Relaxed structures from a DFT study of Ca on Al's site at the inversion domain boundary of the type IDB* on (10-10) in AlN (P63mc)

They can include metastable forms and reference structures, such as a clean host or a free molecule. Learned potentials proposed many of the starting structures, and made any amorphous part.

A guest at one site (Al167CaN168, charge -1), relaxed in r2SCAN:
336
Lattice="9.3213 0 0 0 9.9579 0 0 0 37.7299" pbc="T T T"
N 0.001 3.05 0.83
N 3.106 3.05 0.83
N 6.214 3.05 0.805
Al 6.214 4.948 0.842
N 0 8.029 0.843
N 3.106 8.029 0.843
N 6.214 8.028 0.838
Al 3.108 4.95 0.851
Al 9.32 4.95 0.851
Al 0.001 9.928 0.857
Al 3.105 9.928 0.857
Al 6.214 9.924 0.851
N 1.553 0.565 1.742
N 4.662 0.557 1.736
N 7.766 0.557 1.736
Al 1.553 2.465 1.746
Al 4.671 2.457 1.717
Al 7.757 2.457 1.717
N 1.553 5.541 1.73
N 4.665 5.544 1.727
N 7.763 5.544 1.727
Al 4.663 7.442 1.749
Al 7.765 7.442 1.749
Al 1.553 7.441 1.753
N 4.687 3.05 3.472
N 7.741 3.05 3.472
N 1.553 3.051 3.529
Al 4.664 4.944 3.532
Al 7.764 4.944 3.532
Al 1.553 4.955 3.54
N 1.553 8.048 3.531
N 4.669 8.039 3.531
N 7.758 8.039 3.531
Al 1.553 9.946 3.557
Al 4.662 9.939 3.553
Al 7.766 9.939 3.553
N 6.214 0.571 4.442
Al 3.149 2.468 4.404
Al 6.214 2.475 4.433
Al 9.279 2.468 4.404
N 6.214 5.534 4.437
N 3.111 5.573 4.392
N 9.317 5.573 4.392
Al 6.214 7.436 4.442
Al 3.11 7.453 4.424
Al 9.318 7.453 4.424
N 3.108 0.558 4.451
N 9.32 0.558 4.451
N 3.361 3.159 6.068
N 9.067 3.159 6.068
N 6.214 3.045 6.239
Al 3.168 4.981 6.193
Al 9.26 4.981 6.193
N 3.121 8 6.225
N 6.214 8.045 6.231
N 9.307 8 6.225
Al 6.214 9.931 6.249
Al 6.214 4.928 6.25
Al 0.016 9.905 6.277
Al 3.091 9.905 6.277
N 4.66 0.533 7.126
N 7.768 0.533 7.126
Al 4.684 2.463 7.092
Al 7.744 2.463 7.092
N 1.553 5.462 7.1
N 4.684 5.557 7.121
N 7.744 5.557 7.121
Al 1.553 7.464 7.117
Al 4.672 7.454 7.116
Al 7.756 7.454 7.116
N 1.553 0.351 7.209
Ca 1.553 2.694 7.17
Al 4.651 0.63 9.005
Al 7.777 0.63 9.005
N 4.65 2.551 9.006
N 7.777 2.551 9.006
Al 1.553 5.59 8.999
Al 4.662 5.611 8.995
Al 7.766 5.611 8.995
N 1.553 7.497 9.009
N 4.664 7.534 9.006
N 7.764 7.534 9.006
Al 1.553 0.608 9.055
N 1.553 2.452 9.345
N 3.129 0.016 9.912
N 9.299 0.016 9.912
N 6.214 0.053 9.883
Al 6.214 3.129 9.862
N 3.115 5.016 9.887
N 6.214 5.022 9.879
N 9.313 5.016 9.887
Al 3.109 8.099 9.869
Al 6.214 8.122 9.865
Al 9.318 8.099 9.869
Al 3.122 3.114 9.952
Al 9.306 3.114 9.952
Al 3.113 0.644 11.685
Al 6.214 0.643 11.675
Al 9.315 0.644 11.685
N 6.214 2.543 11.684
Al 3.108 5.616 11.675
Al 6.214 5.624 11.667
Al 9.319 5.616 11.675
N -0.001 7.51 11.683
N 3.107 7.51 11.683
N 6.214 7.52 11.674
N 3.143 2.537 11.758
N 9.285 2.537 11.758
N 1.553 0.05 12.581
N 4.667 0.046 12.587
N 7.76 0.046 12.587
Al 1.553 3.118 12.578
Al 4.68 3.134 12.598
Al 7.747 3.134 12.598
N 1.553 5.023 12.576
N 4.667 5.035 12.582
N 7.761 5.035 12.582
Al 1.553 8.107 12.562
Al 4.661 8.107 12.564
Al 7.767 8.107 12.564
Al 1.553 0.644 14.364
Al 4.664 0.643 14.366
Al 7.764 0.643 14.366
N 1.553 2.541 14.389
N 4.671 2.542 14.398
N 7.757 2.542 14.398
Al 1.553 5.62 14.358
Al 4.662 5.625 14.363
Al 7.766 5.625 14.363
N 1.553 7.52 14.37
N 4.661 7.522 14.372
N 7.766 7.522 14.372
N -0.001 0.054 15.269
N 3.107 0.054 15.269
N 6.214 0.052 15.275
Al 3.108 3.133 15.263
Al 6.214 3.136 15.28
Al 9.32 3.133 15.263
N 3.107 5.033 15.266
N 6.214 5.036 15.273
N 9.32 5.033 15.266
Al 0 8.113 15.254
Al 3.107 8.113 15.254
Al 6.214 8.113 15.258
Al 0 5.626 17.049
Al 3.107 5.626 17.049
Al 0 0.647 17.051
Al 3.107 0.647 17.051
Al 6.214 0.646 17.055
N -0.001 2.546 17.066
N 3.107 2.546 17.066
N 6.214 2.546 17.077
Al 6.214 5.628 17.054
N 0 7.525 17.058
N 3.107 7.525 17.058
N 6.214 7.526 17.061
Al 1.553 3.137 17.948
Al 1.553 8.116 17.944
Al 4.66 8.117 17.945
Al 7.768 8.117 17.945
N 1.553 0.057 17.954
N 4.659 0.057 17.956
N 7.768 0.057 17.956
Al 4.659 3.138 17.953
Al 7.769 3.138 17.953
N 1.553 5.037 17.953
N 4.659 5.037 17.955
N 7.768 5.037 17.955
Al 1.553 0.649 19.739
Al 4.66 0.649 19.74
Al 7.768 0.649 19.74
N 1.553 2.549 19.748
Al 1.553 5.629 19.738
Al 4.66 5.629 19.739
Al 7.768 5.629 19.739
N 1.553 7.528 19.745
N 4.66 7.528 19.746
N 7.768 7.528 19.746
N 4.66 2.549 19.751
N 7.768 2.549 19.751
N 0 0.06 20.64
N 3.106 0.06 20.64
N 6.214 0.06 20.64
Al 0 3.14 20.635
Al 3.106 3.14 20.635
Al 6.214 3.14 20.635
N 0 5.039 20.639
N 3.106 5.039 20.639
N 6.214 5.039 20.639
Al 0 8.119 20.633
Al 3.106 8.119 20.633
Al 6.214 8.119 20.632
Al 0 0.65 22.428
Al 3.107 0.65 22.428
Al 6.214 0.65 22.428
N 0 2.55 22.432
N 3.107 2.55 22.432
N 6.214 2.55 22.432
Al 0 5.629 22.428
Al 3.107 5.629 22.428
Al 6.214 5.629 22.428
N 0 7.529 22.43
N 3.107 7.529 22.43
N 6.214 7.529 22.43
N 1.553 0.061 23.324
N 4.66 0.061 23.324
N 7.768 0.061 23.324
Al 1.553 3.144 23.317
Al 4.66 3.144 23.316
Al 7.768 3.144 23.316
N 1.553 5.04 23.324
N 4.66 5.04 23.323
N 7.768 5.04 23.323
Al 1.553 8.123 23.316
Al 4.66 8.123 23.315
Al 7.768 8.123 23.315
Al 1.553 0.654 25.121
Al 4.66 0.654 25.12
Al 7.768 0.654 25.12
N 1.553 2.543 25.112
N 4.66 2.543 25.112
N 7.768 2.543 25.112
Al 1.553 5.633 25.12
Al 4.66 5.633 25.12
Al 7.768 5.633 25.12
N 1.553 7.522 25.112
N 4.66 7.522 25.111
N 7.768 7.522 25.111
N 0 0.07 25.982
N 3.107 0.07 25.982
N 6.214 0.07 25.982
Al 0 3.13 25.977
Al 3.107 3.13 25.977
Al 6.214 3.13 25.977
N 0 5.049 25.982
N 3.107 5.049 25.982
N 6.214 5.049 25.982
Al 0 8.108 25.977
Al 3.107 8.108 25.977
Al 6.214 8.108 25.977
N 0 3.03 27.854
N 3.107 3.03 27.854
N 6.214 3.03 27.854
Al 0 4.95 27.861
Al 3.107 4.95 27.861
Al 6.214 4.95 27.861
N 0 8.009 27.854
N 3.107 8.009 27.854
N 6.214 8.009 27.854
Al 0 9.929 27.861
Al 3.107 9.929 27.861
Al 6.214 9.929 27.861
N 1.553 0.557 28.724
N 4.66 0.557 28.725
N 7.768 0.557 28.725
Al 1.553 2.447 28.717
Al 4.66 2.447 28.717
Al 7.768 2.447 28.717
N 1.553 5.537 28.724
N 4.66 5.536 28.724
N 7.768 5.536 28.724
Al 1.553 7.426 28.718
Al 4.66 7.426 28.718
Al 7.768 7.426 28.718
N 1.553 3.04 30.511
N 4.66 3.04 30.511
N 7.768 3.04 30.511
Al 1.553 4.937 30.522
Al 4.66 4.937 30.522
Al 7.768 4.937 30.522
N 1.553 8.019 30.513
N 4.66 8.019 30.513
N 7.768 8.019 30.513
Al 1.553 9.915 30.522
Al 4.66 9.915 30.523
Al 7.768 9.915 30.523
N 0 0.551 31.406
N 3.107 0.551 31.406
N 6.214 0.551 31.406
Al 0 2.452 31.408
Al 3.106 2.452 31.408
Al 6.214 2.452 31.409
N 0 5.53 31.405
N 3.107 5.53 31.405
N 6.214 5.53 31.405
Al 0 7.431 31.411
Al 3.107 7.431 31.411
Al 6.214 7.431 31.411
N 0.001 3.042 33.193
N 3.106 3.042 33.193
N 6.214 3.042 33.194
Al 0 4.941 33.204
Al 3.106 4.941 33.204
Al 6.214 4.941 33.204
N 0 8.021 33.198
N 3.106 8.021 33.198
N 6.214 8.021 33.198
Al 0 9.92 33.205
Al 3.106 9.92 33.205
Al 6.214 9.92 33.206
N 1.553 0.553 34.092
N 4.66 0.553 34.09
N 7.768 0.553 34.09
Al 1.553 2.453 34.096
Al 4.659 2.452 34.094
Al 7.769 2.452 34.094
N 1.553 5.533 34.09
N 4.66 5.533 34.088
N 7.768 5.533 34.088
Al 1.553 7.432 34.101
Al 4.66 7.432 34.1
Al 7.768 7.432 34.1
N 1.553 3.046 35.877
N 4.657 3.045 35.873
N 7.771 3.045 35.873
Al 1.553 4.945 35.892
Al 4.66 4.945 35.89
Al 7.768 4.945 35.89
N 1.553 8.024 35.885
N 4.659 8.024 35.883
N 7.769 8.024 35.883
Al 1.553 9.923 35.895
Al 4.659 9.922 35.893
Al 7.769 9.922 35.893
N 0 0.556 36.779
N 3.106 0.556 36.779
N 6.214 0.555 36.774
Al 0.001 2.457 36.783
Al 3.105 2.457 36.783
Al 6.214 2.454 36.768
N -0.001 5.537 36.775
N 3.107 5.537 36.775
N 6.214 5.538 36.769
Al 0 7.436 36.791
Al 3.107 7.436 36.791
Al 6.214 7.435 36.787

A guest at one site (Al167CaN168, charge -1), relaxed in r2SCAN:
336
Lattice="9.3213 0 0 0 9.9579 0 0 0 37.7299" pbc="T T T"
N 0 3.03 0.844
N 3.112 3.035 0.834
N 6.209 3.035 0.834
N 0 8.014 0.839
N 3.113 8.006 0.836
N 6.207 8.006 0.836
Al 0 9.917 0.841
Al 3.123 9.906 0.825
Al 6.197 9.906 0.825
Al 0 4.93 0.858
Al 3.109 4.931 0.853
Al 6.212 4.931 0.853
N 1.584 0.54 1.674
N 4.66 0.541 1.734
N 7.737 0.54 1.674
Al 1.56 2.435 1.744
Al 4.66 2.443 1.749
Al 7.76 2.435 1.744
N 1.557 5.527 1.733
N 4.66 5.52 1.746
N 7.764 5.526 1.733
Al 1.555 7.424 1.744
Al 7.766 7.424 1.744
Al 4.66 7.419 1.753
N 4.66 3.028 3.536
N 1.584 3.051 3.518
N 7.737 3.051 3.518
Al 1.568 4.93 3.538
Al 7.753 4.93 3.538
N 1.551 8.006 3.53
N 4.66 8.014 3.538
N 7.77 8.006 3.53
Al 1.557 9.922 3.481
Al 4.66 9.915 3.547
Al 7.764 9.922 3.481
Al 4.66 4.931 3.555
N 0 0.646 4.128
N 3.1 0.533 4.436
N 6.221 0.533 4.436
Al 3.106 2.436 4.443
Al 6.214 2.436 4.443
Al 0 2.468 4.384
N 0 5.463 4.413
N 3.11 5.531 4.444
N 6.211 5.531 4.444
Al 0 7.363 4.428
Al 3.103 7.428 4.44
Al 6.218 7.428 4.44
Ca 0 -0.001 6.24
N 0 2.992 6.236
N 3.132 3.056 6.224
N 6.188 3.056 6.224
N 0 7.731 6.232
N 3.099 8.006 6.238
N 6.222 8.006 6.238
Al 0 4.925 6.253
Al 3.124 4.925 6.251
Al 6.196 4.925 6.251
Al 3.127 9.909 6.269
Al 6.193 9.909 6.269
N 4.66 0.515 7.122
Al 4.66 2.429 7.106
N 4.66 5.531 7.131
Al 1.559 7.359 7.11
Al 4.66 7.446 7.112
Al 7.762 7.359 7.11
Al 1.595 2.487 7.15
Al 7.725 2.487 7.15
N 1.576 5.436 7.154
N 7.744 5.436 7.154
N 1.791 0.64 7.265
N 7.53 0.64 7.265
Al 4.66 0.627 9.001
N 4.66 2.554 9.002
Al 1.56 5.591 9.023
Al 4.66 5.634 9.007
Al 7.76 5.591 9.023
N 1.559 7.516 9.002
N 7.762 7.516 9.002
N 4.66 7.554 9.003
Al 1.592 0.693 9.056
Al 7.729 0.693 9.056
N 1.55 2.623 9.056
N 7.771 2.623 9.056
Al 0 8.129 9.842
N 0 0.071 9.885
N 3.124 0.058 9.934
N 6.197 0.058 9.934
Al 0 3.173 9.901
Al 3.121 3.156 9.882
Al 6.2 3.156 9.882
N 3.124 5.044 9.903
N 6.196 5.044 9.903
N 0 5.055 9.91
Al 3.102 8.13 9.864
Al 6.219 8.13 9.864
Al 0 0.66 11.677
Al 3.117 0.663 11.698
Al 6.204 0.663 11.698
N 0 2.559 11.703
N 3.113 2.563 11.696
N 6.207 2.563 11.696
Al 3.11 5.645 11.682
Al 6.21 5.645 11.682
Al 0 5.656 11.683
N 3.108 7.539 11.683
N 6.213 7.539 11.683
N 0 7.551 11.674
N 1.553 0.074 12.586
N 4.66 0.069 12.606
N 7.767 0.074 12.586
Al 1.555 3.151 12.572
Al 4.66 3.153 12.58
Al 7.766 3.151 12.572
N 1.554 5.053 12.581
N 4.66 5.052 12.589
N 7.767 5.053 12.581
Al 1.553 8.133 12.562
Al 4.66 8.129 12.567
Al 7.767 8.133 12.562
Al 1.552 0.664 14.366
Al 4.66 0.664 14.378
Al 7.768 0.664 14.366
N 1.554 2.563 14.378
N 4.66 2.563 14.384
N 7.766 2.563 14.378
Al 1.554 5.643 14.363
Al 4.66 5.644 14.368
Al 7.767 5.643 14.363
N 1.553 7.542 14.37
N 4.66 7.541 14.375
N 7.768 7.542 14.37
N 0 0.073 15.27
N 3.104 0.073 15.274
N 6.216 0.073 15.274
Al 0 3.153 15.259
Al 3.106 3.153 15.263
Al 6.215 3.153 15.263
N 0 5.053 15.267
N 3.106 5.053 15.27
N 6.215 5.053 15.27
Al 0 8.132 15.255
Al 3.106 8.132 15.257
Al 6.215 8.132 15.257
Al 0 0.663 17.053
Al 3.106 0.663 17.055
Al 6.215 0.663 17.055
N 0 2.562 17.061
N 3.106 2.562 17.064
N 6.214 2.562 17.064
Al 0 5.642 17.05
Al 3.106 5.642 17.052
Al 6.214 5.642 17.052
N 0 7.541 17.058
N 3.106 7.541 17.06
N 6.214 7.541 17.06
Al 1.553 3.152 17.948
Al 4.66 3.152 17.948
Al 7.768 3.152 17.948
Al 1.553 8.131 17.946
Al 4.66 8.131 17.945
Al 7.768 8.131 17.946
N 1.552 0.072 17.956
N 4.66 0.072 17.955
N 7.768 0.072 17.956
N 1.553 5.051 17.954
N 4.66 5.051 17.954
N 7.768 5.051 17.954
Al 1.553 0.661 19.74
Al 4.66 0.661 19.74
Al 7.768 0.661 19.74
N 1.553 2.56 19.746
N 4.66 2.56 19.746
N 7.768 2.56 19.746
Al 1.553 5.64 19.739
Al 4.66 5.64 19.739
Al 7.768 5.64 19.739
N 1.553 7.539 19.744
N 4.66 7.539 19.744
N 7.768 7.539 19.744
N 0 0.07 20.639
N 3.107 0.07 20.638
N 6.214 0.07 20.638
Al 0 3.15 20.634
Al 3.107 3.15 20.634
Al 6.214 3.15 20.634
N 0 5.049 20.638
N 3.107 5.049 20.638
N 6.214 5.049 20.638
Al 0 8.129 20.633
Al 3.107 8.129 20.632
Al 6.214 8.129 20.632
Al 0 0.656 22.428
Al 3.107 0.656 22.428
Al 6.214 0.656 22.428
N 0 2.557 22.43
N 3.107 2.557 22.429
N 6.214 2.557 22.429
Al 0 5.635 22.428
Al 3.107 5.635 22.428
Al 6.214 5.635 22.428
N 0 7.536 22.429
N 3.107 7.536 22.428
N 6.214 7.536 22.428
N 1.553 0.066 23.322
N 4.66 0.066 23.322
N 7.767 0.066 23.322
Al 1.553 3.149 23.316
Al 4.66 3.149 23.316
Al 7.767 3.149 23.316
N 1.553 5.045 23.322
N 4.66 5.045 23.322
N 7.767 5.045 23.322
Al 1.553 8.128 23.315
Al 4.66 8.128 23.315
Al 7.767 8.128 23.315
Al 1.553 0.656 25.12
Al 4.66 0.656 25.12
Al 7.767 0.656 25.12
N 1.553 2.545 25.11
N 4.66 2.545 25.11
N 7.767 2.545 25.11
Al 1.553 5.635 25.12
Al 4.66 5.635 25.12
Al 7.767 5.635 25.12
N 1.553 7.524 25.109
N 4.66 7.524 25.109
N 7.767 7.524 25.109
N 0 0.071 25.98
N 3.107 0.071 25.981
N 6.214 0.071 25.981
Al 0 3.13 25.976
Al 3.107 3.13 25.976
Al 6.214 3.13 25.976
N 0 5.05 25.981
N 3.107 5.05 25.981
N 6.214 5.05 25.981
Al 0 8.109 25.975
Al 3.107 8.109 25.976
Al 6.214 8.109 25.976
N 0 3.028 27.852
N 3.107 3.028 27.852
N 6.214 3.028 27.852
Al 0 4.948 27.861
Al 3.107 4.948 27.861
Al 6.214 4.948 27.861
N 0 8.006 27.852
N 3.107 8.006 27.852
N 6.214 8.006 27.852
Al 0 9.926 27.86
Al 3.107 9.926 27.86
Al 6.214 9.926 27.86
N 1.553 0.554 28.722
N 4.66 0.554 28.722
N 7.768 0.554 28.722
Al 1.553 2.443 28.717
Al 4.66 2.443 28.717
Al 7.768 2.443 28.717
N 1.553 5.533 28.724
N 4.66 5.533 28.724
N 7.768 5.533 28.724
Al 1.553 7.422 28.716
Al 4.66 7.422 28.717
Al 7.768 7.422 28.716
N 1.553 3.034 30.511
N 4.66 3.034 30.511
N 7.768 3.034 30.511
Al 1.553 4.93 30.522
Al 4.66 4.93 30.523
Al 7.768 4.93 30.522
N 1.553 8.012 30.511
N 4.66 8.012 30.511
N 7.768 8.012 30.511
Al 1.553 9.909 30.52
Al 4.66 9.909 30.52
Al 7.768 9.909 30.52
N 0 0.544 31.403
N 3.106 0.544 31.401
N 6.215 0.544 31.401
Al 0 2.444 31.41
Al 3.106 2.444 31.409
Al 6.214 2.444 31.409
N 0 5.523 31.406
N 3.106 5.522 31.405
N 6.214 5.522 31.405
Al 0 7.423 31.41
Al 3.106 7.423 31.409
Al 6.214 7.423 31.409
N 0 3.032 33.196
N 3.106 3.032 33.195
N 6.215 3.032 33.195
Al 0 4.931 33.207
Al 3.106 4.931 33.205
Al 6.215 4.931 33.205
N 0 8.01 33.196
N 3.106 8.01 33.195
N 6.215 8.01 33.195
Al 0 9.91 33.203
Al 3.105 9.91 33.199
Al 6.215 9.91 33.199
N 1.554 0.542 34.085
N 4.66 0.543 34.076
N 7.767 0.542 34.085
Al 1.553 2.441 34.099
Al 4.66 2.442 34.095
Al 7.768 2.441 34.099
N 1.553 5.521 34.092
N 4.66 5.52 34.088
N 7.767 5.521 34.092
Al 1.553 7.42 34.1
Al 4.66 7.419 34.095
Al 7.767 7.42 34.1
N 1.553 3.031 35.882
N 4.66 3.033 35.876
N 7.767 3.031 35.882
Al 1.553 4.93 35.895
Al 4.66 4.93 35.891
Al 7.767 4.93 35.895
N 1.554 8.01 35.882
N 4.66 8.008 35.876
N 7.767 8.01 35.882
Al 1.554 9.91 35.887
Al 4.66 9.907 35.873
Al 7.766 9.91 35.887
N 0 0.543 36.763
N 3.116 0.542 36.756
N 6.205 0.542 36.756
Al 0 2.441 36.79
Al 3.11 2.441 36.785
Al 6.211 2.441 36.785
N 0 5.52 36.78
N 3.108 5.52 36.776
N 6.212 5.52 36.776
Al 0 7.421 36.79
Al 3.109 7.418 36.785
Al 6.212 7.418 36.785

A guest at one site (Al167CaN168, charge -1), relaxed in r2SCAN:
336
Lattice="9.3213 0 0 0 9.9579 0 0 0 37.7299" pbc="T T T"
N -0.001 3.04 0.839
N 3.131 3.044 0.788
N 6.188 3.044 0.788
Al 3.108 4.938 0.849
Al 6.212 4.938 0.849
N -0.001 8.037 0.844
N 3.114 8.031 0.84
N 6.205 8.031 0.84
Al -0.001 4.942 0.854
Al -0.001 9.936 0.863
Al 3.109 9.93 0.855
Al 6.21 9.93 0.855
N 1.558 0.553 1.75
N 4.66 0.564 1.748
N 7.762 0.553 1.75
Al 1.592 2.468 1.723
Al 4.66 2.47 1.746
Al 7.727 2.468 1.723
N 1.554 5.556 1.714
N 7.766 5.556 1.714
Al 1.557 7.435 1.737
Al 7.762 7.435 1.737
N 4.66 5.532 1.751
Al 4.66 7.435 1.757
N 1.779 3.148 3.399
N 7.54 3.148 3.399
N 4.66 3.04 3.546
Al 1.592 4.976 3.527
Al 7.727 4.976 3.527
N 1.577 7.97 3.533
N 4.66 8.039 3.544
N 7.742 7.97 3.533
Al 4.66 4.934 3.558
Al 1.555 9.873 3.552
Al 4.66 9.938 3.554
Al 7.765 9.873 3.552
Al 3.125 2.463 4.421
Al 6.194 2.463 4.421
N -0.001 0.278 4.461
N 3.101 0.553 4.452
N 6.219 0.553 4.452
Ca -0.001 2.517 4.496
N -0.001 5.492 4.463
N 3.129 5.556 4.467
N 6.191 5.556 4.467
Al -0.001 7.445 4.451
Al 3.121 7.433 4.451
Al 6.199 7.433 4.451
N 3.096 3.047 6.255
N 6.223 3.047 6.255
Al 3.106 4.942 6.252
Al 6.214 4.942 6.252
Al -0.001 4.981 6.325
N -0.001 7.979 6.288
N 3.112 8.046 6.253
N 6.208 8.046 6.253
Al -0.001 9.868 6.27
Al 3.102 9.936 6.255
Al 6.218 9.936 6.255
N -0.001 3.171 6.608
N 1.549 0.541 7.146
N 7.77 0.541 7.146
N 4.66 0.553 7.131
Al 4.66 2.472 7.117
N 4.66 5.519 7.132
N 1.587 5.558 7.144
N 7.732 5.558 7.144
Al 4.66 7.443 7.116
Al 1.57 7.45 7.133
Al 7.75 7.45 7.133
Al 1.561 2.48 7.199
Al 7.759 2.48 7.199
Al 1.558 0.62 9.023
Al 4.66 0.64 9.005
Al 7.762 0.62 9.023
N 4.66 2.56 9.016
Al 1.56 5.622 9.009
Al 4.66 5.611 9.002
Al 7.76 5.622 9.009
N 1.557 7.544 9.027
N 4.66 7.531 9.01
N 7.763 7.544 9.027
N 1.581 2.524 9.082
N 7.739 2.524 9.082
N -0.001 0.043 9.897
N 3.117 0.043 9.895
N 6.202 0.043 9.895
Al -0.001 3.133 9.861
Al 3.118 3.138 9.894
Al 6.201 3.138 9.894
N -0.001 5.028 9.879
N 3.11 5.03 9.894
N 6.209 5.03 9.894
Al -0.001 8.117 9.875
Al 3.113 8.117 9.874
Al 6.206 8.117 9.874
Al -0.001 0.655 11.675
Al 3.11 0.65 11.678
Al 6.21 0.65 11.678
N 3.115 2.547 11.701
N 6.204 2.547 11.701
N -0.001 2.551 11.688
Al -0.001 5.624 11.669
Al 3.108 5.63 11.677
Al 6.211 5.63 11.677
N -0.001 7.522 11.684
N 3.109 7.525 11.685
N 6.211 7.525 11.685
N 1.553 0.058 12.575
N 4.66 0.056 12.582
N 7.766 0.058 12.575
Al 1.553 3.136 12.566
Al 4.66 3.138 12.582
Al 7.767 3.136 12.566
N 1.553 5.037 12.574
N 4.66 5.039 12.581
N 7.767 5.037 12.574
Al 1.553 8.115 12.563
Al 4.66 8.116 12.569
Al 7.767 8.115 12.563
Al 1.553 0.651 14.359
Al 4.66 0.65 14.363
Al 7.767 0.651 14.359
N 1.553 2.55 14.372
N 4.66 2.549 14.381
N 7.767 2.55 14.372
Al 1.552 5.629 14.358
Al 4.66 5.631 14.363
Al 7.767 5.629 14.358
N 1.553 7.528 14.368
N 4.66 7.529 14.372
N 7.767 7.528 14.368
N -0.001 0.06 15.262
N 3.105 0.06 15.264
N 6.214 0.06 15.264
Al -0.001 3.14 15.255
Al 3.105 3.14 15.259
Al 6.215 3.14 15.259
N -0.001 5.04 15.261
N 3.105 5.04 15.263
N 6.214 5.04 15.263
Al -0.001 8.119 15.253
Al 3.105 8.119 15.255
Al 6.214 8.119 15.255
Al -0.001 0.652 17.047
Al 3.106 0.652 17.048
Al 6.214 0.652 17.048
Al -0.001 5.631 17.046
Al 3.106 5.631 17.047
Al 6.214 5.631 17.047
N -0.001 2.551 17.055
N 3.105 2.551 17.057
N 6.214 2.551 17.057
N -0.001 7.53 17.053
N 3.106 7.53 17.055
N 6.214 7.53 17.055
N 1.552 0.062 17.948
N 4.66 0.062 17.948
N 7.767 0.062 17.948
Al 1.552 3.142 17.944
Al 4.66 3.142 17.943
Al 7.768 3.142 17.944
N 1.552 5.041 17.948
N 4.66 5.041 17.947
N 7.767 5.041 17.948
Al 1.552 8.121 17.942
Al 4.66 8.121 17.942
Al 7.767 8.121 17.942
Al 1.552 0.652 19.735
Al 4.66 0.652 19.735
Al 7.767 0.652 19.735
N 1.552 2.552 19.74
N 4.66 2.552 19.74
N 7.767 2.552 19.74
Al 1.552 5.631 19.735
Al 4.66 5.631 19.735
Al 7.767 5.631 19.735
N 1.552 7.531 19.739
N 4.66 7.531 19.739
N 7.767 7.531 19.739
N -0.001 0.062 20.633
N 3.106 0.062 20.632
N 6.213 0.062 20.632
Al -0.001 3.142 20.63
Al 3.106 3.142 20.629
Al 6.213 3.142 20.629
N -0.001 5.041 20.632
N 3.106 5.041 20.632
N 6.213 5.041 20.632
Al -0.001 8.121 20.629
Al 3.106 8.121 20.629
Al 6.213 8.121 20.629
Al -0.001 0.65 22.424
Al 3.106 0.65 22.424
Al 6.213 0.65 22.424
N -0.001 2.551 22.424
N 3.106 2.551 22.424
N 6.213 2.551 22.424
Al -0.001 5.629 22.424
Al 3.106 5.629 22.424
Al 6.213 5.629 22.424
N -0.001 7.53 22.424
N 3.106 7.53 22.423
N 6.213 7.53 22.423
N 1.553 0.061 23.317
N 4.66 0.061 23.317
N 7.767 0.061 23.317
Al 1.553 3.143 23.312
Al 4.66 3.143 23.312
Al 7.767 3.143 23.312
N 1.553 5.04 23.317
N 4.66 5.04 23.317
N 7.767 5.04 23.317
Al 1.553 8.122 23.312
Al 4.66 8.122 23.312
Al 7.767 8.122 23.312
Al 1.553 0.652 25.117
Al 4.66 0.652 25.117
Al 7.767 0.652 25.117
N 1.553 2.542 25.104
N 4.66 2.542 25.104
N 7.767 2.542 25.104
Al 1.553 5.631 25.117
Al 4.66 5.631 25.117
Al 7.767 5.631 25.117
N 1.553 7.521 25.105
N 4.66 7.521 25.105
N 7.767 7.521 25.105
N -0.001 0.068 25.976
N 3.106 0.068 25.976
N 6.213 0.068 25.976
Al -0.001 3.127 25.972
Al 3.106 3.127 25.973
Al 6.213 3.127 25.973
N -0.001 5.047 25.975
N 3.106 5.047 25.976
N 6.213 5.047 25.976
Al -0.001 8.106 25.973
Al 3.106 8.106 25.974
Al 6.213 8.106 25.974
N -0.001 3.027 27.846
N 3.106 3.027 27.847
N 6.213 3.027 27.847
N -0.001 8.006 27.848
N 3.106 8.006 27.848
N 6.213 8.006 27.848
Al -0.001 4.947 27.857
Al 3.106 4.947 27.858
Al 6.213 4.947 27.858
Al -0.001 9.926 27.858
Al 3.106 9.926 27.858
Al 6.213 9.926 27.858
N 1.552 0.554 28.718
N 4.66 0.554 28.719
N 7.767 0.554 28.718
Al 1.552 2.443 28.713
Al 4.66 2.443 28.713
Al 7.767 2.443 28.713
N 1.552 5.533 28.718
N 4.66 5.533 28.718
N 7.767 5.533 28.718
Al 1.552 7.423 28.715
Al 4.66 7.423 28.716
Al 7.767 7.423 28.715
N 1.552 3.037 30.504
N 4.66 3.037 30.504
N 7.768 3.037 30.504
Al 1.552 4.934 30.52
Al 4.66 4.934 30.52
Al 7.767 4.934 30.52
N 1.552 8.016 30.508
N 4.66 8.016 30.508
N 7.767 8.016 30.508
Al 1.552 9.912 30.52
Al 4.66 9.912 30.52
Al 7.767 9.912 30.52
N -0.001 0.548 31.401
N 3.106 0.548 31.4
N 6.214 0.548 31.4
Al -0.001 2.449 31.406
Al 3.105 2.449 31.403
Al 6.215 2.449 31.403
N -0.001 5.527 31.401
N 3.106 5.528 31.399
N 6.214 5.528 31.399
Al -0.001 7.428 31.41
Al 3.106 7.428 31.409
Al 6.214 7.428 31.409
N -0.001 3.04 33.188
N 3.103 3.039 33.184
N 6.216 3.039 33.184
Al -0.001 4.939 33.205
Al 3.105 4.938 33.202
Al 6.214 4.938 33.202
N -0.001 8.018 33.195
N 3.105 8.018 33.193
N 6.215 8.018 33.193
Al -0.001 9.917 33.205
Al 3.105 9.916 33.203
Al 6.215 9.916 33.203
N 4.66 0.549 34.083
N 1.552 0.55 34.088
N 7.767 0.55 34.088
Al 4.66 2.449 34.08
Al 1.551 2.451 34.094
Al 7.768 2.451 34.094
N 1.553 5.53 34.087
N 4.66 5.531 34.082
N 7.766 5.53 34.087
Al 1.553 7.429 34.102
Al 4.66 7.429 34.097
Al 7.767 7.429 34.102
N 4.66 3.043 35.849
N 1.552 3.043 35.872
N 7.768 3.043 35.872
Al 1.554 4.943 35.893
Al 4.66 4.942 35.886
Al 7.766 4.943 35.893
N 1.552 8.022 35.884
N 4.66 8.021 35.877
N 7.767 8.022 35.884
Al 1.551 9.921 35.895
Al 4.66 9.918 35.888
Al 7.768 9.921 35.895
N -0.001 0.556 36.779
N 3.108 0.551 36.772
N 6.211 0.551 36.772
Al -0.001 2.456 36.787
Al 3.116 2.451 36.761
Al 6.204 2.451 36.761
N -0.001 5.533 36.774
N 3.11 5.537 36.772
N 6.21 5.537 36.772
Al -0.001 7.434 36.794
Al 3.109 7.434 36.79
Al 6.211 7.434 36.79
